Relaxed structures: Pmn21 WTe2(001) on Fm-3m PaN(111)

1 cell of WTe2(001) on 2 of PaN(111), with [100] along [10-1]; the film is strained by −0.2% and −3.7% in the plane and +2.5% along its normal. The learned potential PET-MAD placed the film on the substrate, for up to three pairs of terminations. DFT then relaxed up to 6 Å on each side of the interface, with the rest of the substrate held and the rest of the film rigid, and the same atoms of each slab alone.

The interface (10 N, 10 Pa, 8 Te and 4 W atoms), relaxed in r2SCAN+rVV10:
32
Lattice="3.4898 0 0 0 6.0446 0 0 0 40.32" pbc="T T F"
N 1.746 3.009 7.037
N 0.001 6.032 7.037
Pa 0.004 2.002 7.907
Pa 1.749 5.025 7.907
N 1.745 1.002 9.554
N 0 4.025 9.554
Pa 1.755 3.016 10.884
Pa 0.01 6.039 10.884
N 0 2.015 12.332
N 1.745 5.037 12.332
Pa 1.745 1.007 13.757
Pa 0 4.03 13.757
N 1.744 3.021 15.195
N 3.489 6.043 15.189
Pa 3.488 2.006 16.622
Pa 1.744 5.038 16.612
N 3.488 4.038 18.042
N 1.743 0.992 18.088
Pa 1.742 3.045 19.452
Pa 3.487 6.001 19.484
Te 3.486 2.03 21.78
Te 1.741 5.032 22.233
W 1.741 2.648 23.783
W 3.485 0.446 23.912
Te 3.485 4.093 25.358
Te 1.74 1.029 25.918
Te 1.735 3.661 29.036
Te 3.484 0.661 29.634
W 3.48 3.071 31.037
W 1.741 5.225 31.254
Te 1.742 1.587 32.664
Te 0 4.636 33.257

The slab of Fm-3m PaN(111) alone (10 N and 10 Pa atoms), relaxed in r2SCAN+rVV10:
20
Lattice="3.4898 0 0 0 6.0446 0 0 0 25.6" pbc="T T F"
N 1.746 3.009 6.637
N 0.001 6.032 6.637
Pa 0.004 2.002 7.507
Pa 1.749 5.025 7.507
N 1.745 1.002 9.154
N 0 4.025 9.154
Pa 1.755 3.016 10.484
Pa 0.01 6.039 10.484
N 0 2.015 11.932
N 1.745 5.037 11.932
Pa 1.745 1.007 13.357
Pa 0 4.03 13.357
N 1.745 3.02 14.795
N 0 6.042 14.795
Pa 0 2.01 16.216
Pa 1.745 5.033 16.216
N 1.745 1.002 17.668
N 3.489 4.024 17.668
Pa 1.745 3.014 19.014
Pa 3.489 6.036 19.014

The strained slab of Pmn21 WTe2(001) alone (8 Te and 4 W atoms), relaxed in r2SCAN+rVV10:
12
Lattice="3.4898 0 0 0 6.0446 0 0 0 25.6" pbc="T T F"
Te 3.474 1.914 7.045
Te 1.73 4.893 7.651
W 1.73 2.491 9.032
W 3.475 0.338 9.256
Te 3.476 3.981 10.632
Te 1.73 0.916 11.248
Te 1.727 3.591 14.338
Te 3.475 0.591 14.936
W 3.472 3.001 16.339
W 1.733 5.155 16.556
Te 1.733 1.517 17.966
Te 3.481 4.566 18.559
